Relaxed surfaces of As2Sb7BiAl6Ga4 (P1)

Miller indices refer to the conventional cell with roughly a = 9.6 Å, b = 6.1 Å, c = 9.6 Å, alpha = 90.0°, beta = 90.0°, gamma = 90.0°. A slab's termination, or an adsorbate's site, needn't be the most stable one. Unless it was free, the lattice is the bulk crystal's, which may come from another functional.

A (20-1) slab (18 Al, 6 As, 3 Bi, 12 Ga and 21 Sb atoms), relaxed in r2SCAN with the first 20 atoms held:
60
Lattice="6.0816 0 0 0.0097 21.4834 0 0 0 25.3888" pbc="T T F"
Ga 4.698 8.571 11.525
Sb 3.052 2.137 11.618
Ga 4.571 4.31 11.606
Sb 3.066 6.484 11.6
Bi 3.057 10.744 11.575
Al 4.508 13.055 11.624
As 3.049 15.063 11.625
Al 4.472 17.095 11.61
Sb 3.051 19.354 11.649
Al 4.653 0.006 11.715
Al 1.389 2.054 13.714
Ga 1.63 15.065 13.679
Sb 0.015 17.188 13.728
As 0.01 21.48 13.75
Sb 0.007 4.337 13.779
Sb 0.018 8.565 13.78
Ga 1.505 10.756 13.793
Sb 0.026 12.953 13.765
Al 1.444 19.45 13.768
Al 1.648 6.456 13.864
Bi 2.828 19.394 6.911
Sb 2.894 6.448 7.079
Sb 2.932 10.675 7.073
Sb 2.867 15.058 7.086
As 2.888 2.182 7.206
Al 4.078 0.159 7.82
Ga 4.128 12.896 7.838
Ga 4.207 17.213 7.762
Al 4.052 4.202 7.857
Al 4.242 8.546 7.943
Al 1.469 10.62 9.331
Ga 1.648 2.168 9.353
Al 1.519 6.551 9.382
Ga 1.6 19.371 9.393
Sb 0.049 0.051 9.485
Sb 0.059 4.304 9.451
As 0.06 8.571 9.478
Sb 0.063 12.899 9.504
Al 1.683 15.04 9.505
Sb 0.07 17.183 9.518
Bi 3.092 2.176 15.868
As 3.093 6.484 15.888
Sb 3.103 10.768 15.935
Sb 3.094 15.035 15.896
Sb 3.113 19.353 15.87
Ga 4.738 21.468 15.886
Al 4.571 4.482 15.997
Al 4.532 8.514 15.98
Al 4.7 12.914 16.047
Ga 4.652 17.176 15.984
Ga 1.214 6.514 17.462
Al 1.013 10.875 17.51
Al 1.029 14.948 17.541
Ga 1.053 2.154 17.608
Al 1.145 19.311 17.621
As 5.951 12.91 18.165
Sb 5.955 4.413 18.308
Sb 5.933 8.616 18.273
Sb 5.862 21.463 18.321
Sb 5.891 17.146 18.364

A (20-1) slab (18 Al, 6 As, 3 Bi, 12 Ga and 21 Sb atoms), relaxed in r2SCAN with the first 20 atoms held:
60
Lattice="6.0816 0 0 0.0097 21.4834 0 0 0 25.3806" pbc="T T F"
Ga 1.625 6.479 11.525
Ga 1.5 2.17 11.639
Sb 0.021 4.367 11.611
Sb 0.01 8.603 11.574
Al 1.439 10.865 11.614
As 6.086 12.895 11.596
Al 1.394 14.952 11.56
Sb 0.012 17.235 11.625
Sb 0.022 21.464 11.626
Al 1.652 19.354 11.71
Ga 4.571 8.623 13.746
Sb 3.066 10.797 13.741
Ga 4.698 12.884 13.666
Bi 3.057 15.057 13.716
Sb 3.041 2.184 13.79
Sb 3.052 6.45 13.759
Al 4.508 17.368 13.765
As 3.049 19.376 13.766
Al 4.471 21.408 13.751
Al 4.653 4.319 13.856
Sb 5.904 17.248 7.016
Sb 5.927 4.344 7.063
Sb 5.954 8.545 7.09
Sb 5.897 12.926 7.079
As 5.918 21.478 7.164
Al 0.957 2.045 7.793
Ga 1.086 10.763 7.827
Ga 1.14 15.091 7.767
Al 1.039 19.472 7.808
Al 1.221 6.428 7.929
Ga 4.733 21.469 9.34
Bi 3.098 2.175 9.417
Al 4.582 4.479 9.383
Al 4.539 8.502 9.38
Ga 4.633 17.231 9.376
As 3.096 6.476 9.496
Sb 3.091 10.75 9.506
Al 4.701 12.888 9.493
Sb 3.106 15.045 9.493
Sb 3.098 19.387 9.465
Sb 0.047 0.035 15.849
As 0.048 4.325 15.864
Sb 0.056 8.627 15.908
Sb 0.057 12.884 15.899
Sb 0.07 17.244 15.883
Ga 1.664 19.386 15.885
Al 1.495 2.291 15.984
Al 1.485 6.367 15.961
Al 1.672 10.764 16.038
Ga 1.585 15.048 16.031
Ga 4.138 0.006 17.543
Ga 4.26 4.347 17.451
Al 4.061 8.757 17.514
Al 4.065 12.819 17.535
Al 4.161 17.188 17.606
As 2.909 10.784 18.163
Sb 2.928 2.228 18.269
Sb 2.831 19.361 18.299
Bi 2.851 6.468 18.383
Sb 2.862 15.016 18.391

A (102) slab (18 Al, 6 As, 3 Bi, 12 Ga and 21 Sb atoms), relaxed in r2SCAN with the first 20 atoms held:
60
Lattice="6.0816 0 0 -0.0052 21.4743 0 0 0 25.4041" pbc="T T F"
Al 1.429 12.897 11.527
Sb 3.047 2.157 11.649
Bi 3.047 6.409 11.635
Ga 1.495 8.627 11.628
Sb 3.036 10.778 11.618
Sb 3.056 15.024 11.598
Al 1.638 17.288 11.631
As 3.034 19.344 11.613
Ga 1.615 21.398 11.615
Al 1.385 4.253 11.736
Al 4.493 19.339 13.62
Sb 0.016 0.005 13.727
Sb -0.003 17.199 13.75
Al 4.648 2.25 13.78
As 6.077 4.285 13.793
Ga 4.688 6.355 13.808
Sb 0.008 8.611 13.818
Sb 0 12.853 13.788
Ga 4.561 15.025 13.773
Al 4.457 10.735 13.877
Sb 3.258 2.214 7.014
Bi 3.241 14.972 7.004
Sb 3.196 10.728 7.1
Sb 3.244 19.367 7.085
As 3.172 6.458 7.192
Al 1.935 0.063 7.793
Ga 1.941 17.216 7.815
Al 2.042 4.408 7.854
Ga 2.038 8.497 7.873
Al 1.828 12.831 7.939
Al 4.469 6.457 9.281
Ga 4.496 2.163 9.393
Al 4.585 10.857 9.403
Ga 4.603 14.939 9.418
Sb 6.044 4.318 9.478
Sb 6.04 8.612 9.454
As 6.041 12.884 9.513
Sb 6.048 17.183 9.534
Al 4.411 19.316 9.508
Sb 6.029 21.459 9.521
Sb 2.993 2.173 15.889
Al 1.39 4.317 15.89
Sb 3.007 6.457 15.881
As 3.003 10.753 15.9
Sb 2.996 15.013 15.933
Bi 2.995 19.284 15.908
Ga 1.428 0.023 16.004
Al 1.568 8.715 16.005
Ga 1.547 12.787 15.984
Al 1.348 17.115 16.068
Al 4.891 10.779 17.451
Al 5.069 15.119 17.546
Al 4.972 2.109 17.623
Ga 5.004 6.431 17.563
Ga 5.085 19.214 17.605
As 0.143 17.146 18.212
Sb 0.221 4.286 18.312
Sb 0.141 8.65 18.289
Sb 0.185 12.876 18.293
Sb 0.214 21.424 18.398

A (12-3) slab (30 Al, 10 As, 5 Bi, 20 Ga and 35 Sb atoms), relaxed in r2SCAN with the first 20 atoms held:
100
Lattice="14.8908 0 0 -4.946 17.5391 0 0 0 23.2998" pbc="T T F"
Al 1.291 16.703 11.533
Al 8.742 16.758 11.527
Ga 3.692 2.598 11.62
Al 8.553 6.163 11.638
As 6.214 7.006 11.648
Sb 3.739 10.495 11.645
Sb 11.2 10.481 11.63
Sb -1.257 17.491 11.639
Ga 11.158 2.615 11.662
Sb 1.194 3.475 11.687
Sb 8.662 3.488 11.688
Al 1.069 6.146 11.681
As -1.265 6.987 11.653
Al -1.223 9.472 11.685
Al 6.21 9.492 11.663
Sb 1.263 14.035 11.666
Bi 8.707 14.038 11.674
Sb 6.181 17.503 11.658
Ga -3.618 13.132 11.773
Ga 3.776 13.143 11.771
Sb 1.015 3.315 7.05
Bi 6.086 17.372 6.995
Sb 8.452 3.365 7.08
Sb -1.525 6.889 7.13
Sb 5.961 6.899 7.123
Sb 1.143 13.926 7.096
Sb 8.624 13.913 7.07
Sb -1.326 17.403 7.117
As 11.046 10.427 7.234
As 3.603 10.469 7.216
Al 3.345 2.383 7.84
Al 10.777 2.402 7.831
Ga 0.807 5.84 7.771
Ga 8.29 5.889 7.82
Al 5.708 9.436 7.849
Al -1.726 9.426 7.863
Al 10.848 12.745 7.91
Al 3.393 12.784 7.902
Ga 8.461 16.412 7.929
Ga 0.983 16.422 7.955
Al 9.991 9.696 9.335
Al 2.551 9.762 9.325
Al 0.039 2.503 9.431
Ga 0.066 13.183 9.438
Ga 7.498 13.167 9.385
Al -2.558 16.715 9.414
Al 4.89 16.722 9.424
As 0.027 0.005 9.509
Al 7.498 2.486 9.451
Sb 5.026 3.499 9.523
Sb 12.45 3.504 9.534
Bi 2.495 7.031 9.5
Sb 9.941 7.03 9.516
Sb 0.003 10.523 9.503
Sb 7.451 10.511 9.482
As 2.522 17.527 9.524
Ga 5.091 6.164 9.552
Ga 12.475 6.173 9.557
Sb -2.449 14.042 9.56
Sb 4.989 14.047 9.569
Al 5.072 6.248 13.75
Bi 4.991 3.517 13.848
Sb 12.44 3.521 13.814
Al 12.507 6.192 13.755
Sb 2.505 7.022 13.784
Sb 9.956 7.019 13.768
Sb 0.016 10.533 13.801
Sb 7.466 10.526 13.789
As -2.43 14.032 13.787
As 4.987 14.025 13.797
Sb -4.92 17.528 13.772
Sb 2.527 17.511 13.771
Ga 2.526 9.686 13.9
Ga 9.987 9.687 13.887
Al -0.069 13.218 13.885
Al 7.34 13.201 13.936
Al -2.433 16.533 13.886
Al 5.01 16.524 13.904
Ga 0.057 2.631 13.954
Ga 7.565 2.617 13.961
Al 3.444 12.942 15.349
Al 10.684 2.407 15.431
Al 0.931 5.712 15.439
Al 8.368 5.73 15.423
Al 10.902 12.98 15.353
Ga 8.277 16.429 15.449
Al 3.18 2.355 15.48
Ga -1.531 9.335 15.535
Ga 5.897 9.346 15.507
Ga 0.843 16.409 15.46
As 1.073 3.379 16.089
As 8.574 3.4 16.084
Sb -1.368 6.796 16.175
Sb 6.07 6.82 16.187
Sb 3.618 10.446 16.227
Sb 1.118 13.909 16.201
Sb 8.571 13.941 16.212
Sb 5.989 17.424 16.243
Bi 11.023 10.437 16.342
Sb -1.467 17.367 16.256

A (-123) slab (30 Al, 10 As, 5 Bi, 20 Ga and 35 Sb atoms), relaxed in r2SCAN with the first 20 atoms held:
100
Lattice="14.8947 0 0 -4.9566 17.5431 0 0 0 23.3057" pbc="T T F"
Al 11.092 7.844 11.533
Al 3.586 7.855 11.525
As 3.714 0.013 11.643
Al 1.375 0.844 11.577
Al 8.79 0.828 11.62
Ga 6.18 4.352 11.641
Ga 13.624 4.401 11.639
Sb -1.249 7.052 11.635
Bi 6.195 7.059 11.631
Sb 3.671 10.518 11.639
Sb 8.616 14.047 11.631
Sb 1.19 14.062 11.634
As 6.17 17.539 11.639
Sb 1.228 3.515 11.66
Sb 8.687 3.505 11.68
Sb 11.129 10.502 11.654
Ga 6.156 15.042 11.665
Ga -1.263 15.065 11.705
Al 1.141 11.395 11.781
Al 8.602 11.378 11.757
Bi 8.904 3.695 6.967
Sb 3.928 0.124 7.101
Sb 11.378 0.076 7.124
Sb 1.423 3.673 7.08
Sb -1.171 7.141 7.086
Sb 6.246 7.152 7.068
Sb 3.779 10.64 7.087
Sb 11.22 10.613 7.066
As 1.377 14.103 7.216
As 8.771 14.092 7.209
Ga 1.594 1.136 7.796
Ga 9.048 1.105 7.786
Al -0.911 4.633 7.838
Al 6.507 4.642 7.811
Al -0.74 15.133 7.813
Ga 1.543 11.773 7.892
Ga 8.99 11.765 7.879
Al 6.66 15.091 7.859
Al 3.946 8.136 7.968
Al 11.407 8.113 7.95
Al 7.522 7.835 9.336
Al 2.389 14.851 9.336
Al 9.774 14.864 9.323
Al 0.048 7.82 9.386
Ga -2.569 11.299 9.411
Ga 4.883 11.366 9.419
Al 4.845 0.807 9.536
Sb 4.868 3.49 9.519
Sb 12.308 3.505 9.526
Ga 2.399 4.493 9.451
Ga 9.835 4.496 9.457
As 2.407 7.004 9.497
As 9.878 7.01 9.507
Sb -0.041 10.492 9.55
Sb 7.399 10.5 9.534
Bi -2.528 14.024 9.477
Sb 4.922 14.022 9.503
Sb 2.442 17.517 9.491
Sb 9.872 17.53 9.478
Al 12.273 0.82 9.551
Al 12.212 0.826 13.745
Sb 2.421 17.52 13.744
Al 4.829 0.811 13.751
Sb 4.891 3.478 13.805
Sb 12.338 3.497 13.801
Sb 2.409 7.024 13.767
Sb 9.865 7.027 13.77
As -0.059 10.507 13.782
As 7.398 10.527 13.78
Al 5.021 11.316 13.846
Sb -2.528 14 13.798
Sb 4.913 14.005 13.781
Bi 9.867 17.528 13.762
Al 2.365 4.362 13.947
Ga -0.07 7.992 13.878
Ga 7.398 8.019 13.926
Al -2.42 11.315 13.856
Ga 9.837 14.804 13.895
Ga 2.398 14.862 13.885
Al 9.812 4.367 13.967
Al 8.937 11.606 15.344
Ga 8.95 1.24 15.415
Al -0.789 4.609 15.412
Al 6.664 4.589 15.403
Ga 11.547 8.137 15.45
Al 1.459 11.608 15.354
Ga 1.55 1.291 15.461
Ga 4.1 8.11 15.468
Al -0.96 15.221 15.503
Al 6.502 15.203 15.485
As 1.336 3.636 16.066
As 8.769 3.579 16.055
Sb 3.845 0.218 16.192
Sb 11.244 0.202 16.181
Sb -1.047 7.139 16.223
Sb 6.404 7.108 16.241
Sb 11.278 10.642 16.173
Sb 1.321 14.106 16.222
Sb 8.773 14.084 16.25
Bi 3.857 10.667 16.29
